Relaxed point defects in As7In8Te2Rb (P-4m2)

Each is one defect in a periodic cell, named by the atoms that it adds and removes. Nearby atoms may have rearranged, and its site needn't be the most stable one. Unless it was free, the lattice is the bulk crystal's, which may come from another functional.

In in place of one As atom (As34In41Rb5Te10, charge -1, atomic moments summing to 0.6 μB), relaxed in r2SCAN:
90
Lattice="-8.6919 -4.3459 0 -4.3459 8.6919 0 0 4.3459 -29.162" pbc="T T T"
In -6.51 4.335 -27.651
In -10.855 4.358 -27.67
In -10.873 8.704 -27.651
In -6.527 8.68 -27.671
In -2.173 4.346 -27.648
As -10.879 6.525 -26.164
As -6.509 6.513 -26.164
As -2.158 6.537 -26.171
As -6.539 10.848 -26.172
As -6.521 2.173 -26.131
In -8.694 6.521 -24.655
In -8.704 2.175 -24.605
In -4.341 2.172 -24.605
In -4.327 6.541 -24.648
In -4.37 10.841 -24.649
As -8.721 -0.042 -23.159
As -4.322 4.386 -23.156
As -8.701 4.372 -23.134
As -8.686 8.67 -23.13
As -4.347 8.692 -23.104
In -6.551 -0.009 -21.618
In -10.856 4.289 -21.578
In -2.175 4.344 -21.593
In -6.494 4.353 -21.618
In -6.528 8.753 -21.574
As -10.839 6.479 -20.111
As -6.544 6.559 -20.113
In -6.517 2.173 -20.004
As -2.145 2.208 -20.025
As -2.208 6.484 -20.032
In -8.691 6.519 -18.569
In -4.412 6.512 -18.565
In -4.282 10.867 -18.567
In -8.766 2.121 -18.419
In -4.283 2.214 -18.41
Te -4.344 8.692 -16.791
Te -8.745 -0.09 -16.667
Te -8.761 4.39 -16.721
Te -4.288 4.434 -16.662
Te -8.613 8.637 -16.71
Rb -6.519 2.17 -14.689
Rb -2.179 2.141 -14.57
Rb -10.856 2.199 -14.57
Rb -10.872 6.536 -14.575
Rb -6.509 6.496 -14.571
Te -8.691 0.011 -12.364
Te -4.352 0.002 -12.365
Te -8.684 4.342 -12.365
Te -4.347 4.329 -12.364
Te -4.345 8.69 -12.361
In -6.522 0.004 -10.602
In -10.858 4.346 -10.604
In -6.515 4.34 -10.602
In -2.173 4.345 -10.604
In -6.525 8.69 -10.605
As -10.863 2.173 -9.092
As -6.519 2.171 -9.086
As -2.172 2.172 -9.092
As -10.865 6.519 -9.092
As -6.517 6.517 -9.093
In -8.691 -2.176 -7.582
In -8.692 2.172 -7.578
In -4.344 2.171 -7.58
In -8.69 6.517 -7.583
In -4.344 6.521 -7.583
As -8.691 -0.002 -6.071
As -4.343 -0.003 -6.071
As -8.691 4.346 -6.069
As -4.344 4.347 -6.074
As -4.345 8.691 -6.07
In -6.517 0 -4.554
In -2.171 0 -4.551
In -10.863 4.348 -4.552
In -6.515 4.347 -4.554
In -2.174 4.346 -4.555
As -6.519 -2.172 -3.044
As -10.867 2.171 -3.047
As -6.517 2.174 -3.048
As -2.175 2.174 -3.046
As -6.517 6.518 -3.046
In -8.695 -2.172 -1.524
In -8.692 2.173 -1.53
In -4.347 2.17 -1.522
In -8.69 6.517 -1.524
In -4.345 6.521 -1.521
As -8.68 0.003 -0.024
As -4.342 -0.004 -0.019
As -0.004 0.004 -0.018
As -8.704 4.343 -0.023
As -4.346 4.345 -0.023

Te in place of one As atom (As69In80Rb10Te21, charge +1), relaxed in r2SCAN:
180
Lattice="13.0378 -4.3459 0 4.3459 13.0378 0 4.3459 0 29.162" pbc="T T T"
Te 0.001 -0.001 -0.003
As 13.044 0.039 0.012
As 4.36 4.336 0.002
As 8.694 4.345 -0.002
As 13.028 4.35 0
As 4.342 8.65 0.013
In 6.544 -0.001 1.533
In 10.856 0.012 1.517
In 6.531 4.342 1.527
In 10.857 4.346 1.525
In 15.192 4.333 1.516
In 2.194 4.351 1.515
In 6.529 8.677 1.518
In 10.838 8.688 1.531
In 2.372 -0.004 1.666
In 15.012 8.691 1.664
As 6.523 2.172 3.044
As 10.866 2.174 3.043
As 15.21 2.169 3.043
As 6.517 6.515 3.044
As 10.861 6.516 3.045
As 10.864 10.862 3.045
As 10.858 -2.141 3.071
As 2.184 2.201 3.073
As 15.2 6.486 3.071
As 6.526 10.83 3.072
In 8.675 -2.161 4.591
In 13.039 -2.18 4.59
In 4.37 2.183 4.591
In 8.695 2.175 4.569
In 13.036 2.17 4.567
In 4.346 6.518 4.567
In 8.689 6.516 4.569
In 13.015 6.504 4.591
In 4.344 10.871 4.589
In 8.709 10.85 4.594
As 4.349 -0.001 6.085
As 8.689 0.01 6.092
As 13.037 0 6.084
As 8.693 4.345 6.082
As 13.034 4.333 6.093
As 4.351 4.355 6.093
As 4.345 8.689 6.082
As 8.693 8.679 6.094
As 13.036 8.691 6.083
As 17.384 8.691 6.096
In 2.181 -0.002 7.609
In 6.519 0.001 7.612
In 10.864 0 7.608
In 15.211 -0.002 7.606
In 6.527 4.349 7.608
In 10.86 4.342 7.609
In 15.211 4.342 7.607
In 6.516 8.689 7.608
In 10.866 8.686 7.611
In 15.204 8.691 7.609
As 10.863 -2.173 9.114
As 2.174 2.172 9.113
As 6.52 2.175 9.115
As 10.864 2.171 9.117
As 15.211 2.17 9.114
As 6.52 6.519 9.118
As 10.867 6.514 9.117
As 15.212 6.516 9.112
As 6.521 10.863 9.113
As 10.865 10.862 9.113
In 8.691 -2.175 10.63
In 13.038 -2.173 10.627
In 4.346 2.172 10.628
In 8.692 2.171 10.632
In 13.038 2.172 10.63
In 4.345 6.516 10.631
In 8.694 6.521 10.632
In 13.04 6.513 10.629
In 17.385 6.519 10.625
In 8.693 10.863 10.629
Te 4.344 -0.002 12.393
Te 8.691 -0.002 12.397
Te 13.039 -0.002 12.394
Te 4.348 4.344 12.396
Te 8.693 4.345 12.397
Te 13.038 4.343 12.398
Te 17.384 4.348 12.392
Te 8.694 8.693 12.398
Te 13.043 8.688 12.392
Te 17.386 8.69 12.391
Rb 10.865 -2.172 14.58
Rb 15.208 -2.176 14.582
Rb 6.518 2.172 14.579
Rb 10.868 2.173 14.577
Rb 15.213 2.169 14.579
Rb 6.518 6.521 14.579
Rb 10.863 6.516 14.581
Rb 15.212 6.519 14.579
Rb 6.522 10.866 14.576
Rb 10.867 10.862 14.58
Te 4.347 0.001 16.767
Te 8.691 0.001 16.765
Te 13.036 -0.005 16.762
Te 4.347 4.343 16.767
Te 8.691 4.344 16.761
Te 13.04 4.347 16.76
Te 17.385 4.348 16.761
Te 8.691 8.69 16.766
Te 13.04 8.692 16.763
Te 17.386 8.69 16.766
In 6.52 0.001 18.532
In 10.865 -0.002 18.53
In 15.208 0 18.529
In 6.52 4.344 18.531
In 10.866 4.347 18.525
In 15.213 4.345 18.526
In 6.518 8.689 18.531
In 10.867 8.694 18.528
In 15.211 8.689 18.53
In 19.559 8.691 18.532
As 10.864 -2.175 20.045
As 15.209 -2.172 20.046
As 6.522 2.173 20.048
As 10.866 2.174 20.041
As 15.21 2.173 20.042
As 6.519 6.517 20.046
As 10.869 6.521 20.041
As 15.215 6.516 20.044
As 19.559 6.517 20.046
As 10.867 10.866 20.045
In 4.346 2.18 21.549
In 13.037 2.179 21.55
In 17.381 2.169 21.549
In 8.696 6.52 21.547
In 13.042 6.513 21.549
In 13.036 -2.173 21.553
In 8.697 2.17 21.552
In 17.387 6.518 21.553
In 8.694 10.859 21.55
In 13.039 10.862 21.553
As 4.348 0 23.062
As 8.696 -0.003 23.076
As 13.027 0.004 23.066
As 17.385 0 23.076
As 8.707 4.347 23.064
As 13.04 4.345 23.075
As 17.374 4.342 23.065
As 8.693 8.69 23.074
As 13.049 8.686 23.066
As 17.383 8.692 23.077
In 6.515 -0.002 24.567
In 10.866 0 24.592
In 15.199 0.021 24.567
In 10.871 4.343 24.59
In 15.21 4.347 24.588
In 19.545 4.326 24.566
In 6.536 4.361 24.564
In 10.877 8.668 24.568
In 15.212 8.689 24.591
In 19.566 8.692 24.569
As 10.866 -2.174 26.114
As 15.181 -2.164 26.086
As 6.555 2.178 26.086
As 10.87 2.171 26.114
As 15.211 2.175 26.112
As 6.521 6.516 26.112
As 10.867 6.514 26.114
As 15.21 6.518 26.113
As 19.526 6.51 26.086
As 10.898 10.854 26.085
In 17.387 -1.974 27.491
In 8.693 10.664 27.493
In 13.03 -2.152 27.643
In 8.708 2.18 27.64
In 13.042 2.183 27.631
In 17.384 2.197 27.624
In 8.694 6.49 27.627
In 13.038 6.509 27.631
In 17.372 6.508 27.639
In 13.048 10.844 27.642
As 8.732 -0.007 29.145
As 17.344 8.696 29.144
As 13.044 0.012 29.157
As 13.031 8.679 29.156

One Rb vacancy (As70In80Rb9Te20, charge -1), relaxed in r2SCAN:
179
Lattice="13.0378 -4.3459 0 4.3459 13.0378 0 4.3459 0 29.162" pbc="T T T"
As -0.001 0 -0.001
As 4.347 -0.002 -0.001
As 8.692 -0.001 -0.002
As 13.035 -0.002 -0.001
As 4.344 4.343 0
As 8.692 4.345 -0.001
As 13.039 4.344 -0.001
As 4.345 8.692 -0.001
As 8.69 8.692 -0.001
As 13.037 8.69 -0.002
In 2.174 0 1.515
In 6.519 -0.002 1.516
In 10.863 -0.001 1.516
In 2.17 4.342 1.515
In 6.518 4.344 1.515
In 10.866 4.345 1.514
In 15.211 4.342 1.516
In 6.518 8.693 1.516
In 10.863 8.689 1.514
In 15.21 8.692 1.515
As 10.863 -2.174 3.031
As 2.173 2.171 3.032
As 6.519 2.171 3.03
As 10.863 2.172 3.028
As 15.208 2.168 3.03
As 6.516 6.518 3.027
As 10.865 6.517 3.029
As 15.213 6.517 3.027
As 6.52 10.866 3.03
As 10.864 10.863 3.028
In 8.689 -2.173 4.549
In 13.037 -2.174 4.55
In 8.693 2.17 4.55
In 13.035 2.168 4.548
In 4.343 6.515 4.548
In 8.69 6.517 4.546
In 13.041 6.517 4.546
In 4.347 10.864 4.549
In 8.693 10.864 4.549
In 4.347 2.17 4.551
As 4.347 -0.003 6.062
As 8.691 -0.002 6.063
As 13.036 -0.002 6.063
As 4.344 4.343 6.062
As 8.689 4.344 6.059
As 13.038 4.343 6.056
As 4.345 8.689 6.057
As 8.69 8.689 6.058
As 13.042 8.691 6.059
As 17.386 8.691 6.061
In 2.175 -0.007 7.586
In 6.519 0.002 7.586
In 10.863 -0.007 7.586
In 15.209 -0.001 7.587
In 6.518 4.336 7.585
In 10.865 4.344 7.575
In 15.209 4.339 7.578
In 6.518 8.692 7.579
In 10.866 8.687 7.575
In 15.214 8.697 7.584
As 10.883 -2.174 9.104
As 2.173 2.169 9.087
As 6.5 2.169 9.104
As 10.859 2.174 9.083
As 15.21 2.174 9.093
As 6.52 6.516 9.082
As 10.865 6.515 9.089
As 15.21 6.516 9.08
As 6.518 10.858 9.093
As 10.869 10.858 9.083
In 8.696 -2.171 10.602
In 13.062 -2.174 10.638
In 4.322 2.169 10.639
In 8.686 2.166 10.602
In 13.029 2.157 10.61
In 4.352 6.504 10.613
In 8.688 6.519 10.607
In 13.043 6.513 10.606
In 17.376 6.525 10.613
In 8.698 10.877 10.609
Te 4.306 -0.014 12.368
Te 8.691 -0.003 12.377
Te 13.073 0.01 12.368
Te 8.685 4.339 12.372
Te 13.045 4.343 12.376
Te 17.384 4.341 12.375
Te 4.304 4.354 12.367
Te 8.679 8.692 12.375
Te 13.041 8.692 12.372
Te 17.421 8.678 12.366
Rb 10.988 -2.172 14.566
Rb 15.214 2.045 14.592
Rb 6.393 2.168 14.565
Rb 10.865 2.156 14.585
Rb 6.501 6.516 14.573
Rb 10.861 6.516 14.58
Rb 15.226 6.517 14.573
Rb 10.865 10.876 14.586
Rb 6.515 10.988 14.593
Te 4.357 0.038 16.792
Te 8.691 -0.002 16.785
Te 13.024 -0.038 16.795
Te 4.359 4.302 16.791
Te 8.691 4.335 16.784
Te 13.04 4.338 16.789
Te 17.386 4.345 16.782
Te 8.687 8.698 16.787
Te 13.037 8.701 16.787
Te 17.369 8.729 16.79
In 6.507 -0.006 18.546
In 10.872 0.005 18.548
In 15.211 -0.024 18.52
In 6.504 4.352 18.549
In 19.554 8.716 18.519
In 10.862 4.34 18.554
In 15.217 4.339 18.556
In 6.515 8.696 18.558
In 10.865 8.696 18.553
In 15.225 8.681 18.551
As 10.858 -2.175 20.067
As 15.208 -2.174 20.072
As 6.522 2.172 20.068
As 10.864 2.173 20.079
As 15.21 2.154 20.055
As 6.52 6.522 20.076
As 10.863 6.518 20.071
As 15.205 6.511 20.077
As 19.556 6.538 20.055
As 10.864 10.864 20.077
In 13.032 -2.175 21.574
In 4.346 2.174 21.573
In 8.688 2.172 21.582
In 13.044 2.17 21.576
In 17.377 2.17 21.574
In 8.69 6.52 21.584
In 13.034 6.517 21.585
In 17.389 6.517 21.573
In 8.685 10.867 21.576
In 13.039 10.862 21.581
As 4.345 0.002 23.098
As 8.691 -0.002 23.102
As 13.036 -0.003 23.098
As 17.382 -0.001 23.099
As 8.69 4.345 23.103
As 13.038 4.341 23.101
As 17.383 4.344 23.094
As 8.689 8.695 23.1
As 13.036 8.691 23.104
As 17.382 8.689 23.097
In 6.517 0 24.611
In 10.865 -0.002 24.611
In 15.208 -0.001 24.609
In 6.516 4.346 24.613
In 10.864 4.344 24.613
In 15.213 4.345 24.609
In 19.553 4.344 24.61
In 10.861 8.693 24.613
In 15.212 8.688 24.613
In 19.556 8.692 24.608
As 10.866 -2.175 26.129
As 15.21 -2.174 26.129
As 6.517 2.173 26.131
As 10.865 2.171 26.131
As 15.211 2.172 26.128
As 6.518 6.519 26.131
As 10.863 6.518 26.131
As 15.212 6.516 26.132
As 19.557 6.518 26.128
As 10.864 10.865 26.132
In 13.037 -2.174 27.645
In 17.382 -2.173 27.644
In 8.692 2.171 27.644
In 13.039 2.173 27.644
In 17.383 2.171 27.645
In 8.69 6.517 27.646
In 13.037 6.519 27.645
In 17.386 6.516 27.644
In 8.691 10.865 27.644
In 13.038 10.864 27.644
